Relaxed structures from a DFT study of Mo on Ga's site in GaN (P63mc)

They can include metastable forms and reference structures, such as a clean host or a free molecule. Learned potentials proposed many of the starting structures, and made any amorphous part.

A periodic cell (Ga77MoN78, charge +1, net moment 2 μB), relaxed in HSE06:
156
Lattice="11.1438 -2.7574 5.1846 -1.592 -8.2721 10.3692 6.3679 -5.5148 -10.3692" pbc="T T T"
N 7.96 -6.437 -8.415
Ga 6.367 -7.357 -7.772
N 6.367 -7.35 -5.823
N 9.548 -7.354 -5.823
N 12.722 -7.357 -5.826
N 4.777 -4.595 -5.826
Ga 6.374 -9.188 -5.191
Ga 4.775 -6.435 -5.184
Ga 7.959 -6.434 -5.184
Ga 11.132 -6.433 -5.183
N 6.376 -9.185 -3.234
N 9.553 -9.191 -3.23
N 12.735 -9.191 -3.231
N 15.918 -9.194 -3.23
N 4.776 -6.434 -3.232
N 7.962 -6.431 -3.232
N 11.143 -6.434 -3.231
N 3.185 -3.681 -3.232
N 6.368 -3.677 -3.233
Ga 4.776 -10.078 -2.636
Ga 7.966 -10.108 -2.596
Ga 11.144 -10.111 -2.593
Ga 14.321 -10.115 -2.589
Ga 9.551 -7.352 -2.593
Ga 12.727 -7.356 -2.588
Ga 15.899 -7.364 -2.584
Ga 6.371 -7.344 -2.597
Ga 4.778 -4.596 -2.594
Ga 7.96 -4.594 -2.594
N 6.412 -12.893 -0.65
N 4.776 -10.061 -0.649
N 7.961 -10.111 -0.638
N 11.145 -10.11 -0.639
N 14.328 -10.108 -0.638
N 9.552 -7.352 -0.639
N 12.736 -7.353 -0.638
N 3.18 -7.339 -0.641
N 6.372 -7.342 -0.642
N 4.78 -4.597 -0.64
N 7.961 -4.593 -0.64
N 11.145 -4.597 -0.639
N 3.194 -1.847 -0.642
Mo 4.776 -11.95 -0.079
Ga 8.011 -11.938 0.011
Ga 11.154 -11.946 0
Ga 14.325 -11.945 -0.007
Ga 6.403 -9.154 0.011
Ga 9.561 -9.186 0.001
Ga 12.735 -9.19 0
Ga 4.778 -6.428 0.001
Ga 7.967 -6.426 -0.001
Ga 11.144 -6.435 0
Ga 14.326 -6.435 0.001
Ga 3.189 -3.686 0
Ga 6.369 -3.677 -0.002
Ga 9.553 -3.682 -0.008
Ga 1.609 -0.968 0.011
N 4.775 -11.949 1.938
N 9.548 -14.705 1.953
N 7.963 -11.948 1.955
N 11.143 -11.948 1.955
N 14.32 -11.942 1.951
N 3.182 -9.189 1.955
N 6.37 -9.191 1.955
N 9.551 -9.192 1.954
N 12.732 -9.189 1.954
N 1.59 -6.434 1.956
N 4.776 -6.435 1.954
N 7.959 -6.437 1.953
N 11.142 -6.435 1.955
N 3.184 -3.678 1.953
N 6.367 -3.678 1.953
N 9.55 -3.686 1.951
Ga 6.387 -12.879 2.602
Ga 9.558 -12.87 2.597
Ga 12.732 -12.865 2.59
Ga 4.776 -10.088 2.602
Ga 7.965 -10.108 2.6
Ga 11.143 -10.108 2.593
Ga 14.324 -10.1 2.588
Ga 9.552 -7.354 2.593
Ga 12.735 -7.352 2.591
Ga 3.183 -7.346 2.595
Ga 6.368 -7.348 2.597
Ga 1.592 -4.595 2.591
Ga 4.775 -4.597 2.592
Ga 7.953 -4.602 2.588
Ga 11.143 -4.601 2.589
Ga 3.187 -1.844 2.595
Ga 6.359 -1.842 2.588
N 14.282 -15.649 4.534
N 6.367 -12.866 4.544
N 9.551 -12.868 4.548
N 12.735 -12.867 4.548
N 1.594 -10.112 4.547
N 4.776 -10.113 4.544
N 7.96 -10.11 4.549
N 11.143 -10.108 4.548
N 3.186 -7.355 4.546
N 6.366 -7.357 4.548
N 9.551 -7.354 4.547
N 12.735 -7.349 4.546
N 1.594 -4.595 4.545
N 4.774 -4.597 4.545
N 7.95 -4.605 4.544
N 11.143 -4.594 4.548
Ga 12.684 -14.696 5.196
Ga 4.776 -11.949 5.186
Ga 7.96 -11.946 5.189
Ga 11.135 -11.942 5.188
Ga 14.294 -11.91 5.196
Ga 3.183 -9.191 5.185
Ga 6.369 -9.193 5.189
Ga 9.551 -9.191 5.189
Ga 12.728 -9.182 5.187
Ga 1.598 -6.431 5.177
Ga 4.776 -6.434 5.184
Ga 7.956 -6.445 5.188
Ga 11.142 -6.442 5.187
Ga 3.185 -3.677 5.185
Ga 6.36 -3.681 5.186
Ga 9.534 -3.724 5.195
N 12.731 -14.706 7.139
N 7.96 -11.947 7.141
N 11.144 -11.947 7.141
N 3.185 -9.193 7.138
N 6.369 -9.193 7.141
N 9.552 -9.191 7.144
N 1.602 -6.431 7.135
N 4.779 -6.433 7.138
N 7.961 -6.435 7.141
N 11.142 -6.434 7.141
Ga 0.028 -7.369 7.733
Ga 9.551 -12.868 7.776
Ga 12.732 -12.866 7.782
Ga 1.599 -10.118 7.772
Ga 4.777 -10.112 7.775
Ga 7.961 -10.11 7.78
Ga 11.142 -10.109 7.781
Ga 3.194 -7.355 7.772
Ga 6.369 -7.354 7.775
Ga 9.552 -7.355 7.781
N 4.777 -10.112 9.729
N 7.963 -10.109 9.741
N 11.144 -10.11 9.742
N 3.197 -7.357 9.728
N 6.371 -7.353 9.729
N 9.554 -7.353 9.742
Ga 11.144 -11.955 10.362
Ga 3.19 -9.195 10.369
Ga 6.364 -9.189 10.361
Ga 9.553 -9.191 10.372
N 11.146 -11.959 12.32
N 6.358 -9.188 12.32
N 9.552 -9.191 12.362
Ga 7.932 -10.126 12.917

A periodic cell (Ga77MoN78, charge +2, net moment 1 μB), relaxed in HSE06:
156
Lattice="11.1438 -2.7574 5.1846 -1.592 -8.2721 10.3692 6.3679 -5.5148 -10.3692" pbc="T T T"
N 7.957 -6.434 -8.413
Ga 6.367 -7.362 -7.764
N 6.369 -7.351 -5.818
N 9.553 -7.353 -5.824
N 12.74 -7.358 -5.829
N 4.781 -4.593 -5.833
Ga 6.374 -9.189 -5.191
Ga 4.776 -6.436 -5.183
Ga 7.962 -6.436 -5.183
Ga 11.137 -6.434 -5.184
N 6.371 -9.187 -3.222
N 9.553 -9.19 -3.231
N 12.737 -9.191 -3.231
N 15.921 -9.191 -3.227
N 4.776 -6.432 -3.232
N 7.961 -6.431 -3.233
N 11.144 -6.433 -3.234
N 3.185 -3.68 -3.233
N 6.368 -3.677 -3.235
Ga 4.776 -10.088 -2.667
Ga 7.97 -10.106 -2.601
Ga 11.144 -10.111 -2.594
Ga 14.317 -10.118 -2.586
Ga 9.552 -7.351 -2.595
Ga 12.722 -7.358 -2.588
Ga 15.874 -7.371 -2.578
Ga 6.37 -7.339 -2.598
Ga 4.777 -4.594 -2.593
Ga 7.96 -4.593 -2.594
N 6.331 -12.881 -0.644
N 4.775 -10.113 -0.598
N 7.96 -10.113 -0.641
N 11.145 -10.112 -0.64
N 14.329 -10.108 -0.636
N 9.551 -7.353 -0.641
N 12.738 -7.353 -0.64
N 3.185 -7.345 -0.641
N 6.368 -7.346 -0.642
N 4.779 -4.596 -0.641
N 7.959 -4.594 -0.641
N 11.144 -4.598 -0.639
N 3.187 -1.841 -0.643
Mo 4.776 -11.935 -0.05
Ga 8.017 -11.925 0.013
Ga 11.149 -11.946 -0.003
Ga 14.322 -11.944 -0.009
Ga 9.568 -9.183 0
Ga 12.735 -9.19 0
Ga 6.43 -9.143 0.019
Ga 4.778 -6.425 0.004
Ga 7.968 -6.424 -0.001
Ga 11.144 -6.436 -0.002
Ga 14.324 -6.435 0.003
Ga 3.189 -3.687 0
Ga 6.368 -3.677 -0.002
Ga 9.552 -3.683 -0.011
Ga 1.6 -0.991 0.021
N 4.776 -11.941 1.881
N 7.961 -11.946 1.947
N 9.549 -14.706 1.953
N 11.142 -11.947 1.951
N 14.324 -11.944 1.962
N 3.178 -9.187 1.955
N 6.373 -9.187 1.954
N 9.55 -9.192 1.952
N 12.733 -9.191 1.953
N 1.589 -6.433 1.955
N 4.776 -6.434 1.954
N 7.962 -6.435 1.952
N 11.143 -6.436 1.953
N 3.183 -3.677 1.952
N 6.368 -3.678 1.953
N 9.552 -3.683 1.955
Ga 6.413 -12.886 2.607
Ga 9.562 -12.873 2.595
Ga 12.728 -12.864 2.584
Ga 7.97 -10.104 2.604
Ga 11.144 -10.107 2.592
Ga 14.325 -10.096 2.587
Ga 4.776 -10.044 2.613
Ga 9.553 -7.354 2.593
Ga 12.735 -7.353 2.59
Ga 3.181 -7.335 2.599
Ga 6.371 -7.336 2.599
Ga 1.592 -4.594 2.593
Ga 4.775 -4.594 2.592
Ga 7.953 -4.6 2.587
Ga 11.143 -4.606 2.587
Ga 3.192 -1.847 2.598
Ga 6.361 -1.844 2.583
N 14.363 -15.637 4.54
N 6.364 -12.864 4.536
N 9.549 -12.869 4.544
N 12.734 -12.87 4.544
N 1.594 -10.113 4.547
N 4.777 -10.115 4.537
N 7.96 -10.112 4.548
N 11.144 -10.11 4.547
N 3.187 -7.354 4.547
N 6.367 -7.355 4.547
N 9.55 -7.356 4.547
N 12.737 -7.351 4.545
N 1.594 -4.594 4.548
N 4.777 -4.595 4.545
N 7.957 -4.598 4.544
N 11.143 -4.603 4.547
Ga 12.677 -14.683 5.198
Ga 4.776 -11.949 5.189
Ga 7.961 -11.946 5.19
Ga 11.127 -11.94 5.187
Ga 14.266 -11.9 5.204
Ga 3.18 -9.19 5.186
Ga 6.373 -9.191 5.19
Ga 9.552 -9.192 5.19
Ga 12.728 -9.182 5.186
Ga 11.142 -6.453 5.188
Ga 1.598 -6.431 5.174
Ga 4.777 -6.433 5.186
Ga 7.957 -6.445 5.188
Ga 3.187 -3.677 5.184
Ga 6.363 -3.683 5.188
Ga 9.543 -3.747 5.206
N 12.734 -14.704 7.131
N 7.959 -11.949 7.139
N 11.144 -11.949 7.139
N 3.185 -9.194 7.136
N 6.367 -9.193 7.14
N 9.551 -9.191 7.145
N 1.598 -6.431 7.139
N 4.777 -6.434 7.139
N 7.961 -6.434 7.141
N 11.142 -6.432 7.141
Ga 0.02 -7.364 7.702
Ga 9.549 -12.869 7.776
Ga 12.726 -12.863 7.787
Ga 1.599 -10.118 7.77
Ga 4.777 -10.112 7.775
Ga 7.959 -10.111 7.777
Ga 11.142 -10.109 7.779
Ga 3.194 -7.358 7.767
Ga 6.368 -7.354 7.774
Ga 9.551 -7.354 7.779
N 4.773 -10.11 9.729
N 7.959 -10.111 9.739
N 11.145 -10.112 9.74
N 3.179 -7.358 9.725
N 6.366 -7.352 9.731
N 9.552 -7.35 9.742
Ga 9.552 -9.191 10.349
Ga 11.142 -11.956 10.36
Ga 3.187 -9.198 10.37
Ga 6.361 -9.19 10.357
N 11.144 -11.956 12.325
N 6.361 -9.188 12.322
N 9.552 -9.188 12.343
Ga 7.94 -10.121 12.886

A periodic cell (Ga77MoN78, charge +3), relaxed in HSE06:
156
Lattice="11.1438 -2.7574 5.1846 -1.592 -8.2721 10.3692 6.3679 -5.5148 -10.3692" pbc="T T T"
N 7.958 -6.437 -8.418
Ga 6.368 -7.368 -7.759
N 6.37 -7.351 -5.82
N 9.551 -7.352 -5.825
N 12.74 -7.356 -5.828
N 4.783 -4.592 -5.836
Ga 6.377 -9.19 -5.196
Ga 4.777 -6.44 -5.18
Ga 7.961 -6.44 -5.178
Ga 11.131 -6.432 -5.181
N 6.372 -9.189 -3.223
N 9.553 -9.189 -3.232
N 12.737 -9.19 -3.231
N 15.921 -9.195 -3.233
N 4.776 -6.432 -3.233
N 7.959 -6.431 -3.233
N 11.143 -6.432 -3.233
N 3.186 -3.678 -3.232
N 6.367 -3.677 -3.238
Ga 4.776 -10.093 -2.703
Ga 7.973 -10.103 -2.604
Ga 11.142 -10.111 -2.594
Ga 14.308 -10.125 -2.585
Ga 9.551 -7.351 -2.594
Ga 12.711 -7.361 -2.583
Ga 15.835 -7.401 -2.563
Ga 6.369 -7.339 -2.601
Ga 4.778 -4.593 -2.594
Ga 7.958 -4.594 -2.593
N 6.304 -12.831 -0.611
N 4.775 -10.184 -0.612
N 7.963 -10.109 -0.643
N 11.145 -10.111 -0.64
N 14.33 -10.107 -0.637
N 3.191 -7.354 -0.643
N 6.362 -7.355 -0.644
N 9.55 -7.351 -0.641
N 12.738 -7.353 -0.638
N 4.779 -4.596 -0.642
N 7.956 -4.596 -0.64
N 11.144 -4.597 -0.636
N 3.186 -1.832 -0.643
Mo 4.775 -11.949 -0.026
Ga 8.045 -11.905 0.025
Ga 11.153 -11.943 -0.004
Ga 14.321 -11.944 -0.014
Ga 9.576 -9.176 0.001
Ga 12.736 -9.19 0.001
Ga 6.449 -9.138 0.025
Ga 4.777 -6.424 0.005
Ga 7.968 -6.425 -0.002
Ga 11.144 -6.435 -0.001
Ga 14.321 -6.433 0.006
Ga 3.191 -3.689 -0.001
Ga 6.367 -3.677 -0.002
Ga 9.549 -3.686 -0.015
Ga 1.598 -1.015 0.025
N 4.776 -11.949 1.827
N 9.55 -14.705 1.955
N 7.962 -11.945 1.951
N 11.142 -11.946 1.951
N 14.324 -11.946 1.961
N 3.179 -9.191 1.952
N 6.372 -9.191 1.951
N 9.549 -9.192 1.952
N 12.735 -9.192 1.954
N 1.59 -6.434 1.953
N 4.776 -6.436 1.954
N 7.961 -6.435 1.951
N 11.144 -6.436 1.953
N 3.183 -3.678 1.95
N 6.367 -3.677 1.953
N 9.552 -3.681 1.961
Ga 6.451 -12.915 2.622
Ga 9.572 -12.875 2.6
Ga 12.727 -12.861 2.582
Ga 7.975 -10.101 2.613
Ga 11.145 -10.105 2.593
Ga 14.326 -10.096 2.584
Ga 4.776 -10.013 2.622
Ga 9.553 -7.353 2.592
Ga 12.737 -7.354 2.588
Ga 3.181 -7.329 2.601
Ga 6.372 -7.33 2.6
Ga 1.593 -4.596 2.592
Ga 4.776 -4.595 2.593
Ga 7.95 -4.6 2.584
Ga 11.143 -4.61 2.581
Ga 3.201 -1.856 2.599
Ga 6.36 -1.847 2.585
N 6.362 -12.864 4.533
N 9.548 -12.868 4.546
N 12.732 -12.865 4.543
N 4.777 -10.117 4.533
N 11.144 -10.107 4.547
N 3.188 -7.355 4.547
N 6.367 -7.354 4.546
N 9.55 -7.352 4.546
N 12.74 -7.351 4.543
N 1.596 -4.595 4.548
N 4.778 -4.595 4.545
N 7.958 -4.59 4.542
N 11.144 -4.598 4.543
N 14.389 -15.588 4.573
N 1.594 -10.112 4.551
N 7.96 -10.11 4.551
Ga 12.649 -14.663 5.211
Ga 4.776 -11.948 5.19
Ga 7.962 -11.943 5.194
Ga 11.12 -11.932 5.19
Ga 14.247 -11.895 5.211
Ga 3.179 -9.189 5.19
Ga 6.375 -9.188 5.194
Ga 9.552 -9.189 5.192
Ga 12.729 -9.182 5.185
Ga 11.144 -6.461 5.187
Ga 1.601 -6.43 5.172
Ga 4.778 -6.431 5.187
Ga 7.956 -6.446 5.187
Ga 9.545 -3.772 5.21
Ga 3.188 -3.677 5.184
Ga 6.359 -3.682 5.19
N 12.733 -14.703 7.136
N 7.958 -11.95 7.139
N 11.144 -11.95 7.14
N 3.186 -9.193 7.137
N 6.365 -9.193 7.14
N 9.551 -9.192 7.147
N 1.596 -6.432 7.146
N 4.776 -6.433 7.139
N 7.96 -6.435 7.139
N 11.143 -6.432 7.139
Ga 0.015 -7.361 7.666
Ga 9.547 -12.868 7.777
Ga 12.722 -12.86 7.796
Ga 1.603 -10.118 7.768
Ga 4.777 -10.113 7.776
Ga 7.957 -10.112 7.775
Ga 11.143 -10.109 7.777
Ga 3.196 -7.359 7.768
Ga 6.366 -7.355 7.773
Ga 9.55 -7.354 7.776
N 4.772 -10.11 9.731
N 7.955 -10.113 9.739
N 11.149 -10.113 9.74
N 3.178 -7.357 9.727
N 6.366 -7.353 9.731
N 9.552 -7.348 9.74
Ga 9.551 -9.192 10.328
Ga 11.141 -11.957 10.358
Ga 3.19 -9.196 10.373
Ga 6.359 -9.189 10.354
N 11.144 -11.954 12.331
N 6.363 -9.188 12.33
N 9.552 -9.191 12.328
Ga 7.945 -10.119 12.851

A periodic cell (Ga77MoN78, charge +3), relaxed in HSE06:
156
Lattice="11.1438 -2.7574 5.1846 -1.592 -8.2721 10.3692 6.3679 -5.5148 -10.3692" pbc="T T T"
N 7.959 -6.438 -8.419
Ga 6.368 -7.368 -7.76
N 6.37 -7.351 -5.82
N 9.551 -7.352 -5.826
N 12.74 -7.357 -5.828
N 4.783 -4.592 -5.837
Ga 6.377 -9.191 -5.197
Ga 4.777 -6.44 -5.18
Ga 7.961 -6.44 -5.179
Ga 11.132 -6.433 -5.182
N 6.372 -9.189 -3.224
N 9.553 -9.189 -3.232
N 12.737 -9.19 -3.231
N 15.921 -9.195 -3.233
N 4.776 -6.432 -3.234
N 7.96 -6.432 -3.233
N 11.143 -6.432 -3.234
N 3.186 -3.679 -3.233
N 6.368 -3.677 -3.239
Ga 4.776 -10.093 -2.703
Ga 7.973 -10.103 -2.604
Ga 11.143 -10.112 -2.595
Ga 14.308 -10.126 -2.585
Ga 9.551 -7.351 -2.595
Ga 12.712 -7.361 -2.584
Ga 15.835 -7.401 -2.564
Ga 6.369 -7.34 -2.602
Ga 4.778 -4.593 -2.595
Ga 7.958 -4.594 -2.594
N 6.304 -12.831 -0.612
N 4.775 -10.185 -0.613
N 7.963 -10.109 -0.643
N 11.145 -10.111 -0.641
N 14.33 -10.107 -0.638
N 3.191 -7.354 -0.643
N 6.363 -7.355 -0.644
N 9.551 -7.351 -0.642
N 12.738 -7.353 -0.639
N 4.779 -4.597 -0.643
N 7.956 -4.596 -0.641
N 11.144 -4.598 -0.637
N 3.186 -1.833 -0.644
Mo 4.775 -11.949 -0.026
Ga 8.046 -11.905 0.025
Ga 11.153 -11.943 -0.004
Ga 14.321 -11.944 -0.014
Ga 9.577 -9.176 0
Ga 12.736 -9.19 0
Ga 6.449 -9.138 0.025
Ga 4.778 -6.425 0.004
Ga 7.968 -6.425 -0.003
Ga 11.144 -6.436 -0.002
Ga 14.322 -6.433 0.006
Ga 3.191 -3.689 -0.002
Ga 6.367 -3.677 -0.002
Ga 9.55 -3.686 -0.016
Ga 1.598 -1.016 0.024
N 4.776 -11.949 1.826
N 3.184 -3.679 1.949
N 9.55 -14.705 1.954
N 7.962 -11.945 1.951
N 11.143 -11.946 1.95
N 14.324 -11.946 1.96
N 3.18 -9.191 1.951
N 6.372 -9.191 1.95
N 9.55 -9.193 1.951
N 12.735 -9.192 1.953
N 1.591 -6.434 1.952
N 4.776 -6.436 1.953
N 7.962 -6.435 1.95
N 11.144 -6.436 1.952
N 6.367 -3.678 1.952
N 9.552 -3.682 1.96
Ga 6.451 -12.916 2.621
Ga 9.572 -12.875 2.599
Ga 12.727 -12.861 2.581
Ga 7.975 -10.101 2.612
Ga 11.145 -10.105 2.592
Ga 14.326 -10.096 2.583
Ga 4.777 -10.014 2.621
Ga 9.553 -7.354 2.592
Ga 12.737 -7.354 2.587
Ga 3.181 -7.329 2.6
Ga 6.372 -7.33 2.6
Ga 1.593 -4.596 2.591
Ga 4.776 -4.595 2.592
Ga 7.95 -4.601 2.583
Ga 11.144 -4.61 2.581
Ga 3.201 -1.856 2.599
Ga 6.36 -1.847 2.584
N 6.363 -12.864 4.532
N 9.548 -12.868 4.545
N 12.732 -12.865 4.542
N 1.595 -10.112 4.55
N 4.777 -10.117 4.532
N 11.145 -10.107 4.546
N 3.188 -7.356 4.547
N 6.367 -7.355 4.545
N 9.55 -7.353 4.546
N 12.74 -7.351 4.542
N 1.596 -4.595 4.547
N 4.779 -4.595 4.544
N 7.959 -4.59 4.541
N 11.144 -4.598 4.542
N 14.39 -15.588 4.573
N 7.96 -10.11 4.55
Ga 12.649 -14.663 5.21
Ga 4.776 -11.948 5.19
Ga 7.962 -11.943 5.194
Ga 11.12 -11.932 5.189
Ga 14.248 -11.895 5.21
Ga 3.18 -9.189 5.189
Ga 6.375 -9.188 5.193
Ga 9.552 -9.189 5.191
Ga 12.729 -9.183 5.184
Ga 11.144 -6.462 5.186
Ga 1.601 -6.43 5.171
Ga 4.778 -6.431 5.186
Ga 7.957 -6.446 5.186
Ga 9.545 -3.773 5.21
Ga 3.189 -3.678 5.184
Ga 6.36 -3.682 5.19
N 12.733 -14.703 7.135
N 7.958 -11.95 7.139
N 11.145 -11.95 7.139
N 3.186 -9.193 7.136
N 6.365 -9.193 7.139
N 9.551 -9.192 7.146
N 1.596 -6.432 7.145
N 4.776 -6.433 7.138
N 7.96 -6.435 7.138
N 11.144 -6.432 7.138
Ga 0.015 -7.362 7.666
Ga 9.548 -12.868 7.777
Ga 12.722 -12.861 7.795
Ga 1.603 -10.118 7.767
Ga 4.778 -10.114 7.776
Ga 7.957 -10.112 7.774
Ga 11.143 -10.109 7.776
Ga 3.197 -7.359 7.767
Ga 6.366 -7.356 7.772
Ga 9.551 -7.354 7.776
N 4.772 -10.11 9.73
N 7.956 -10.113 9.738
N 11.149 -10.113 9.739
N 3.178 -7.357 9.726
N 6.366 -7.353 9.731
N 9.553 -7.348 9.739
Ga 9.551 -9.192 10.328
Ga 11.141 -11.957 10.357
Ga 3.19 -9.196 10.372
Ga 6.359 -9.19 10.353
N 11.144 -11.954 12.331
N 6.364 -9.188 12.329
N 9.552 -9.192 12.327
Ga 7.945 -10.119 12.85

A periodic cell (Ga77MoN78, charge +2, net moment 1 μB), relaxed in HSE06:
156
Lattice="11.1438 -2.7574 5.1846 -1.592 -8.2721 10.3692 6.3679 -5.5148 -10.3692" pbc="T T T"
N 7.961 -6.441 -8.415
Ga 6.367 -7.364 -7.768
N 6.368 -7.351 -5.823
N 9.55 -7.353 -5.824
N 12.732 -7.354 -5.827
N 4.781 -4.593 -5.834
Ga 6.375 -9.19 -5.195
Ga 4.775 -6.437 -5.184
Ga 7.959 -6.438 -5.183
Ga 11.133 -6.432 -5.182
N 6.374 -9.188 -3.231
N 9.553 -9.191 -3.232
N 12.736 -9.19 -3.232
N 15.92 -9.193 -3.238
N 4.775 -6.433 -3.234
N 7.96 -6.432 -3.234
N 11.144 -6.433 -3.232
N 3.185 -3.68 -3.233
N 6.368 -3.678 -3.236
Ga 4.777 -10.088 -2.667
Ga 7.969 -10.105 -2.601
Ga 11.144 -10.111 -2.594
Ga 14.316 -10.118 -2.59
Ga 9.552 -7.351 -2.595
Ga 12.723 -7.357 -2.586
Ga 15.881 -7.381 -2.579
Ga 6.369 -7.343 -2.603
Ga 4.778 -4.595 -2.595
Ga 7.959 -4.595 -2.595
N 6.365 -12.87 -0.598
N 4.744 -10.135 -0.642
N 7.958 -10.11 -0.642
N 11.144 -10.111 -0.64
N 14.329 -10.107 -0.64
N 6.362 -7.356 -0.646
N 9.55 -7.352 -0.641
N 12.737 -7.353 -0.638
N 3.183 -7.348 -0.641
N 4.779 -4.599 -0.642
N 7.957 -4.598 -0.641
N 11.145 -4.597 -0.637
N 3.192 -1.842 -0.642
Mo 4.789 -11.955 -0.051
Ga 8.032 -11.92 0.018
Ga 11.155 -11.945 -0.002
Ga 14.324 -11.944 -0.011
Ga 6.417 -9.153 0.013
Ga 9.567 -9.181 -0.001
Ga 12.735 -9.19 0
Ga 4.774 -6.428 0.002
Ga 7.964 -6.43 -0.003
Ga 11.144 -6.436 -0.002
Ga 14.325 -6.435 0.002
Ga 3.19 -3.689 -0.001
Ga 6.368 -3.678 -0.003
Ga 9.55 -3.685 -0.013
Ga 1.604 -0.998 0.019
N 4.783 -11.952 1.88
N 6.37 -9.192 1.946
N 9.55 -14.706 1.954
N 7.966 -11.946 1.954
N 11.144 -11.947 1.952
N 14.323 -11.945 1.955
N 3.183 -9.193 1.958
N 9.55 -9.192 1.951
N 12.733 -9.191 1.953
N 1.591 -6.436 1.955
N 4.775 -6.437 1.953
N 7.959 -6.436 1.95
N 11.143 -6.435 1.953
N 3.184 -3.68 1.951
N 6.366 -3.677 1.952
N 9.551 -3.684 1.953
Ga 6.425 -12.9 2.612
Ga 9.567 -12.873 2.599
Ga 12.73 -12.863 2.587
Ga 4.782 -10.061 2.607
Ga 7.97 -10.104 2.604
Ga 11.144 -10.107 2.592
Ga 14.324 -10.099 2.586
Ga 9.552 -7.353 2.591
Ga 12.736 -7.354 2.589
Ga 3.182 -7.341 2.599
Ga 6.369 -7.34 2.595
Ga 1.593 -4.597 2.592
Ga 4.776 -4.597 2.592
Ga 7.952 -4.601 2.582
Ga 11.142 -4.606 2.584
Ga 3.196 -1.852 2.598
Ga 6.361 -1.844 2.586
N 14.335 -15.587 4.537
N 6.364 -12.865 4.536
N 9.548 -12.867 4.547
N 12.727 -12.863 4.547
N 4.777 -10.115 4.536
N 7.959 -10.109 4.548
N 11.142 -10.106 4.547
N 3.187 -7.355 4.548
N 6.368 -7.354 4.544
N 9.549 -7.352 4.545
N 12.736 -7.349 4.544
N 1.595 -4.596 4.547
N 4.777 -4.596 4.544
N 7.957 -4.589 4.54
N 11.141 -4.594 4.544
N 1.594 -10.112 4.551
Ga 12.67 -14.677 5.205
Ga 4.775 -11.949 5.189
Ga 7.961 -11.944 5.19
Ga 11.126 -11.936 5.19
Ga 14.268 -11.905 5.206
Ga 3.183 -9.191 5.186
Ga 6.371 -9.19 5.189
Ga 9.55 -9.189 5.189
Ga 12.727 -9.183 5.186
Ga 11.141 -6.451 5.186
Ga 1.599 -6.432 5.176
Ga 4.778 -6.432 5.185
Ga 7.957 -6.441 5.185
Ga 3.187 -3.678 5.184
Ga 6.36 -3.678 5.187
Ga 9.542 -3.736 5.197
N 12.737 -14.704 7.141
N 7.958 -11.949 7.139
N 11.144 -11.949 7.142
N 3.186 -9.194 7.137
N 6.367 -9.193 7.139
N 9.551 -9.192 7.144
N 1.597 -6.434 7.146
N 4.778 -6.433 7.138
N 7.961 -6.434 7.137
N 11.143 -6.434 7.139
Ga 0.02 -7.364 7.701
Ga 9.549 -12.868 7.777
Ga 12.727 -12.864 7.79
Ga 1.603 -10.12 7.771
Ga 4.778 -10.113 7.775
Ga 7.959 -10.111 7.777
Ga 11.143 -10.109 7.779
Ga 3.197 -7.358 7.77
Ga 6.368 -7.354 7.773
Ga 9.551 -7.354 7.777
N 4.775 -10.112 9.729
N 7.959 -10.112 9.739
N 11.147 -10.112 9.741
N 3.189 -7.358 9.727
N 6.369 -7.353 9.729
N 9.553 -7.352 9.739
Ga 9.552 -9.192 10.349
Ga 11.143 -11.956 10.362
Ga 3.191 -9.197 10.372
Ga 6.362 -9.189 10.357
N 11.145 -11.954 12.332
N 6.362 -9.188 12.323
N 9.555 -9.193 12.343
Ga 7.94 -10.122 12.886
